Relaxed structures from a DFT study of C2H5 adsorbed on Al/Ni-terminated NiAl(110) precovered with 4.3 CN per nm²

They can include metastable forms and reference structures, such as a clean host or a free molecule. Learned potentials proposed many of the starting structures, and made any amorphous part.

A slab (Al32C6H5N4Ni32), relaxed in rev-vdW-DF2 with the first 32 atoms held:
79
Lattice="9.9787 0 0 -3.3262 9.408 0 0 0 22.5" pbc="T T F"
Ni 0 0 6
Al 2.495 0 6
Ni 4.989 0 6
Al 7.484 0 6
Al -0.832 2.352 6
Ni 1.663 2.352 6
Al 4.158 2.352 6
Ni 6.652 2.352 6
Ni -1.663 4.704 6
Al 0.832 4.704 6
Ni 3.326 4.704 6
Al 5.821 4.704 6
Al -2.495 7.056 6
Ni 0 7.056 6
Al 2.495 7.056 6
Ni 4.989 7.056 6
Al 0.832 1.176 8.037
Ni 3.326 1.176 8.037
Al 5.821 1.176 8.037
Ni 8.316 1.176 8.037
Ni 0 3.528 8.037
Al 2.495 3.528 8.037
Ni 4.989 3.528 8.037
Al 7.484 3.528 8.037
Al -0.832 5.88 8.037
Ni 1.663 5.88 8.037
Al 4.158 5.88 8.037
Ni 6.653 5.88 8.037
Ni -1.663 8.232 8.037
Al 0.832 8.232 8.037
Ni 3.326 8.232 8.037
Al 5.821 8.232 8.037
Al 4.161 2.378 10.039
Al 9.136 2.352 10.016
Al 0.855 4.692 10.023
Al 7.481 7.037 10.037
Al 2.487 7.062 10.036
Al -0.824 9.405 9.976
Al 4.157 9.407 9.995
Ni 4.986 0.014 10.112
Ni 1.668 2.341 10.104
Ni 6.614 2.343 10.094
Ni -1.617 4.728 10.088
Al 5.823 4.714 10.063
Ni 4.98 7.035 10.143
Ni 6.65 9.399 10.086
Ni 3.336 4.732 10.154
Ni -0.025 7.033 10.152
Ni 3.339 1.143 11.933
Ni 8.288 1.193 11.945
Ni -1.65 8.289 11.894
Ni -0.04 3.512 11.953
Al 7.516 3.509 12.042
Ni 1.588 5.923 12.006
Ni 6.668 5.889 12.016
Ni 3.303 8.278 11.955
Al 0.717 1.235 12.132
Al 2.595 3.425 12.106
Ni 5.052 3.531 12.088
Al 5.891 8.191 12.108
Al 5.758 1.244 12.185
Al 4.056 5.993 12.229
Al 0.885 8.192 12.156
Al -0.886 5.864 12.256
C 1.253 4.714 13.318
C 2.013 0.33 13.359
C 4.621 9.104 13.371
N -0.318 9.019 13.518
N 6.934 0.377 13.562
C 4.768 4.461 13.639
N 1.355 3.583 13.776
C -1.983 5.936 14.029
H 6.902 6.192 13.969
N 4.414 5.431 14.248
H -1.573 6.857 14.479
H 7.751 3.805 14.573
C 8.149 4.75 14.99
H -0.779 4.56 15.246
H 7.594 4.931 15.924

A slab (Al32C6H5N4Ni32), relaxed in rev-vdW-DF2 with the first 32 atoms held:
79
Lattice="9.9787 0 0 -3.3262 9.408 0 0 0 22.5" pbc="T T F"
Ni 0 0 6
Al 2.495 0 6
Ni 4.989 0 6
Al 7.484 0 6
Al -0.832 2.352 6
Ni 1.663 2.352 6
Al 4.158 2.352 6
Ni 6.652 2.352 6
Ni -1.663 4.704 6
Al 0.832 4.704 6
Ni 3.326 4.704 6
Al 5.821 4.704 6
Al -2.495 7.056 6
Ni 0 7.056 6
Al 2.495 7.056 6
Ni 4.989 7.056 6
Al 0.832 1.176 8.037
Ni 3.326 1.176 8.037
Al 5.821 1.176 8.037
Ni 8.316 1.176 8.037
Ni 0 3.528 8.037
Al 2.495 3.528 8.037
Ni 4.989 3.528 8.037
Al 7.484 3.528 8.037
Al -0.832 5.88 8.037
Ni 1.663 5.88 8.037
Al 4.158 5.88 8.037
Ni 6.653 5.88 8.037
Ni -1.663 8.232 8.037
Al 0.832 8.232 8.037
Ni 3.326 8.232 8.037
Al 5.821 8.232 8.037
Al 4.164 2.342 10.012
Al -0.834 2.369 10.022
Al 0.851 4.702 10.031
Al 5.842 4.707 9.992
Al 2.477 7.045 10.034
Al -0.825 9.394 9.991
Al 4.15 9.404 10.002
Ni -0.005 0.017 10.092
Ni 1.654 2.341 10.095
Ni 6.661 2.356 10.101
Ni 3.351 4.708 10.101
Al -2.487 7.053 10.051
Ni 4.979 7.053 10.098
Ni 1.655 9.391 10.113
Ni -1.624 4.743 10.178
Ni -0.034 7.011 10.194
Ni 3.338 1.169 11.94
Ni 8.301 1.187 11.943
Ni 5.001 3.523 11.929
Ni 6.616 5.87 11.942
Ni -1.652 8.288 11.936
Ni -0.012 3.557 12.008
Ni 1.658 5.893 11.998
Ni 3.299 8.225 11.961
Al 5.753 1.231 12.14
Al 0.726 1.259 12.139
Al 2.612 3.455 12.083
Al 7.565 3.482 12.143
Al 5.907 8.188 12.109
Al 4.072 5.944 12.162
Al 0.887 8.159 12.174
Al -0.904 5.906 12.502
C 1.016 4.248 13.342
C 2.032 0.364 13.372
C 6.243 4.371 13.357
C 4.603 9.087 13.352
N 6.938 0.395 13.538
N 5.265 5.112 13.512
N -0.278 9.079 13.508
N 2.09 4.568 13.826
C -1 6.212 14.529
H -1.743 7.011 14.691
H -0.019 6.658 14.773
H -0.571 4.209 15.329
H 7.687 4.626 15.326
C -1.281 5.037 15.466
H -1.208 5.359 16.519

A slab (Al32C6H5N4Ni32), relaxed in rev-vdW-DF2 with the first 32 atoms held:
79
Lattice="9.9787 0 0 -3.3262 9.408 0 0 0 22.5" pbc="T T F"
Ni 0 0 6
Al 2.495 0 6
Ni 4.989 0 6
Al 7.484 0 6
Al -0.832 2.352 6
Ni 1.663 2.352 6
Al 4.158 2.352 6
Ni 6.652 2.352 6
Ni -1.663 4.704 6
Al 0.832 4.704 6
Ni 3.326 4.704 6
Al 5.821 4.704 6
Al -2.495 7.056 6
Ni 0 7.056 6
Al 2.495 7.056 6
Ni 4.989 7.056 6
Al 0.832 1.176 8.037
Ni 3.326 1.176 8.037
Al 5.821 1.176 8.037
Ni 8.316 1.176 8.037
Ni 0 3.528 8.037
Al 2.495 3.528 8.037
Ni 4.989 3.528 8.037
Al 7.484 3.528 8.037
Al -0.832 5.88 8.037
Ni 1.663 5.88 8.037
Al 4.158 5.88 8.037
Ni 6.653 5.88 8.037
Ni -1.663 8.232 8.037
Al 0.832 8.232 8.037
Ni 3.326 8.232 8.037
Al 5.821 8.232 8.037
Al 7.488 0.011 9.996
Al 4.161 2.374 10.044
Al 9.138 2.354 10.014
Al 0.844 4.689 10.018
Al 7.482 7.041 10.048
Al 2.481 7.057 10.04
Al -0.815 9.399 9.991
Ni 4.995 0.014 10.115
Ni 6.611 2.346 10.094
Ni 1.687 2.354 10.079
Ni -1.625 4.736 10.085
Al 5.817 4.718 10.062
Ni 6.648 9.376 10.062
Ni 3.324 4.728 10.156
Ni -0.032 7.029 10.152
Ni 4.972 7.042 10.152
Ni 3.319 8.295 11.94
Al 0.763 1.22 12.046
Ni 3.305 1.172 11.953
Ni 8.311 1.207 11.953
Ni -0.035 3.507 11.952
Al 7.513 3.516 12.039
Ni 1.555 5.893 12.002
Ni 6.659 5.899 12.014
Ni -1.72 8.369 11.966
Al 2.57 3.423 12.133
Ni 5.036 3.533 12.077
Al 0.912 8.188 12.124
Al 5.872 8.2 12.139
Al 5.736 1.253 12.196
Al 4.035 5.997 12.226
Al -0.908 5.886 12.262
C 1.262 4.714 13.352
C -0.731 9.006 13.361
C 4.603 9.124 13.387
N 6.919 0.406 13.542
C 4.754 4.463 13.629
N 0.344 9.312 13.849
N 1.355 3.614 13.869
C -2.011 5.829 14.036
H 6.902 6.177 14.005
N 4.404 5.436 14.235
H 7.522 3.713 14.51
H -1.528 6.698 14.52
C 8.051 4.59 14.934
H -0.893 4.276 15.12
H 7.568 4.782 15.906

A slab (Al32C6H5N4Ni32), relaxed in rev-vdW-DF2 with the first 32 atoms held:
79
Lattice="9.9787 0 0 -3.3262 9.408 0 0 0 22.5" pbc="T T F"
Ni 0 0 6
Al 2.495 0 6
Ni 4.989 0 6
Al 7.484 0 6
Al -0.832 2.352 6
Ni 1.663 2.352 6
Al 4.158 2.352 6
Ni 6.652 2.352 6
Ni -1.663 4.704 6
Al 0.832 4.704 6
Ni 3.326 4.704 6
Al 5.821 4.704 6
Al -2.495 7.056 6
Ni 0 7.056 6
Al 2.495 7.056 6
Ni 4.989 7.056 6
Al 0.832 1.176 8.037
Ni 3.326 1.176 8.037
Al 5.821 1.176 8.037
Ni 8.316 1.176 8.037
Ni 0 3.528 8.037
Al 2.495 3.528 8.037
Ni 4.989 3.528 8.037
Al 7.484 3.528 8.037
Al -0.832 5.88 8.037
Ni 1.663 5.88 8.037
Al 4.158 5.88 8.037
Ni 6.653 5.88 8.037
Ni -1.663 8.232 8.037
Al 0.832 8.232 8.037
Ni 3.326 8.232 8.037
Al 5.821 8.232 8.037
Al 7.483 0.008 10.004
Al 4.17 2.344 10.011
Al -0.827 2.376 10.036
Al 0.843 4.691 10.03
Al 5.835 4.703 9.993
Al 2.477 7.052 10.021
Al -0.825 9.387 9.99
Ni 0.001 0.019 10.092
Ni 1.661 2.327 10.101
Ni 6.669 2.364 10.115
Ni 3.338 4.713 10.094
Al -2.487 7.049 10.051
Ni 4.97 7.054 10.089
Ni 1.664 9.403 10.106
Ni -1.632 4.747 10.18
Ni -0.027 7.006 10.185
Ni 3.333 1.161 11.933
Ni 4.974 3.52 11.937
Ni 6.586 5.87 11.935
Ni 3.308 8.231 11.946
Ni -1.664 8.278 11.936
Ni 8.316 1.202 11.959
Ni 0.003 3.542 12
Ni 1.633 5.889 12.009
Al 2.582 3.436 12.077
Al 4.052 5.94 12.146
Al 0.899 8.171 12.146
Al 5.886 8.187 12.091
Al 0.743 1.236 12.163
Al 5.744 1.237 12.153
Al 7.584 3.496 12.166
Al -0.909 5.911 12.5
C 6.22 4.375 13.341
C 4.602 9.09 13.349
C 1.354 4.707 13.365
C -0.375 9.111 13.376
N 1.928 0.382 13.511
N 6.928 0.384 13.538
N 5.238 5.107 13.522
N 1.442 3.594 13.855
C -1.147 6.156 14.524
H -2.013 6.829 14.652
H -0.26 6.751 14.808
H 7.772 4.376 15.249
H -0.442 4.248 15.364
C -1.286 4.946 15.448
H -1.338 5.27 16.502

A slab (Al32C6H5N4Ni32), relaxed in rev-vdW-DF2 with the first 32 atoms held:
79
Lattice="9.9787 0 0 -3.3262 9.408 0 0 0 22.5" pbc="T T F"
Ni 0 0 6
Al 2.495 0 6
Ni 4.989 0 6
Al 7.484 0 6
Al -0.832 2.352 6
Ni 1.663 2.352 6
Al 4.158 2.352 6
Ni 6.652 2.352 6
Ni -1.663 4.704 6
Al 0.832 4.704 6
Ni 3.326 4.704 6
Al 5.821 4.704 6
Al -2.495 7.056 6
Ni 0 7.056 6
Al 2.495 7.056 6
Ni 4.989 7.056 6
Al 0.832 1.176 8.037
Ni 3.326 1.176 8.037
Al 5.821 1.176 8.037
Ni 8.316 1.176 8.037
Ni 0 3.528 8.037
Al 2.495 3.528 8.037
Ni 4.989 3.528 8.037
Al 7.484 3.528 8.037
Al -0.832 5.88 8.037
Ni 1.663 5.88 8.037
Al 4.158 5.88 8.037
Ni 6.653 5.88 8.037
Ni -1.663 8.232 8.037
Al 0.832 8.232 8.037
Ni 3.326 8.232 8.037
Al 5.821 8.232 8.037
Al -0.821 2.352 10.002
Al 4.179 2.366 10.044
Al 0.845 4.715 10.021
Al 5.819 4.716 10.011
Al 2.489 7.088 10.045
Al 7.468 7.07 10.021
Al -0.859 9.394 10.026
Al 4.116 9.392 10.035
Ni 4.963 0.044 10.073
Ni 1.678 2.362 10.147
Ni 6.662 2.36 10.15
Ni -1.633 4.682 10.108
Ni 3.327 4.697 10.109
Ni -0.041 7.046 10.104
Ni 4.982 7.09 10.081
Ni 6.606 9.391 10.129
Ni 8.284 1.156 11.897
Ni 0.018 3.516 11.939
Ni 6.628 5.89 11.923
Ni 3.276 1.123 12.008
Ni 5 3.718 12.022
Ni 1.706 5.951 11.962
Al 0.887 1.086 12.12
Al -0.905 5.911 12.149
Al 4.158 5.944 12.122
Ni -1.642 8.179 12.053
Al 0.816 8.231 12.08
Ni 3.257 8.243 12.139
Al 5.877 1.075 12.166
Al 2.573 3.501 12.152
Al 7.411 3.613 12.2
Al 5.687 8.244 12.198
C 4.23 2.108 13.233
C -0.449 1.91 13.364
C 0.451 5.078 13.357
N 8.517 2.599 13.491
N 1.448 4.371 13.519
C -2.607 8.031 13.602
N 5.346 2.401 13.681
C 3.029 8.789 14.145
N 6.353 8.01 14.231
H 6.595 0.423 14.416
H 3.903 8.216 14.483
H 0.865 8.888 14.593
H 1.589 7.266 14.786
C 1.779 8.344 14.901
H 1.894 8.546 15.982

A slab (Al32C4N4Ni32), relaxed in rev-vdW-DF2 with the first 32 atoms held:
72
Lattice="9.9787 0 0 -3.3262 9.408 0 0 0 22.5" pbc="T T F"
Ni 0 0 6
Al 2.495 0 6
Ni 4.989 0 6
Al 7.484 0 6
Al -0.832 2.352 6
Ni 1.663 2.352 6
Al 4.158 2.352 6
Ni 6.652 2.352 6
Ni -1.663 4.704 6
Al 0.832 4.704 6
Ni 3.326 4.704 6
Al 5.821 4.704 6
Al -2.495 7.056 6
Ni 0 7.056 6
Al 2.495 7.056 6
Ni 4.989 7.056 6
Al 0.832 1.176 8.037
Ni 3.326 1.176 8.037
Al 5.821 1.176 8.037
Ni 8.316 1.176 8.037
Ni 0 3.528 8.037
Al 2.495 3.528 8.037
Ni 4.989 3.528 8.037
Al 7.484 3.528 8.037
Al -0.832 5.88 8.037
Ni 1.663 5.88 8.037
Al 4.158 5.88 8.037
Ni 6.653 5.88 8.037
Ni -1.663 8.232 8.037
Al 0.832 8.232 8.037
Ni 3.326 8.232 8.037
Al 5.821 8.232 8.037
Al 4.16 2.345 10.026
Al -0.829 2.357 10.031
Al 0.848 4.701 10.029
Al 5.83 4.714 10.008
Al 2.491 7.045 10.043
Al -2.49 7.057 10.029
Al -0.838 9.405 10.009
Al 4.147 9.404 10.012
Ni -0.005 0.012 10.106
Ni 1.656 2.349 10.108
Ni 6.654 2.354 10.111
Ni -1.653 4.688 10.091
Ni 3.339 4.705 10.121
Ni 0.007 7.065 10.086
Ni 4.989 7.055 10.115
Ni 1.649 9.393 10.128
Ni 5.003 3.533 11.949
Ni 3.327 1.163 11.961
Ni 8.301 1.197 11.956
Ni -0.04 3.583 12.039
Ni 1.635 5.895 12.018
Ni 6.672 5.899 11.972
Ni -1.659 8.227 11.972
Ni 3.294 8.222 11.975
Al 0.726 1.262 12.145
Al 2.604 3.461 12.116
Al -0.872 5.914 12.082
Al 5.905 8.192 12.136
Al 5.746 1.234 12.15
Al 7.553 3.494 12.156
Al 4.075 5.945 12.168
Al 0.875 8.155 12.2
C 2.018 0.348 13.378
C 0.98 4.259 13.392
C 6.253 4.397 13.39
C 4.595 9.096 13.367
N 6.928 0.401 13.546
N 5.259 5.114 13.528
N -0.301 9.062 13.553
N 2.067 4.537 13.868
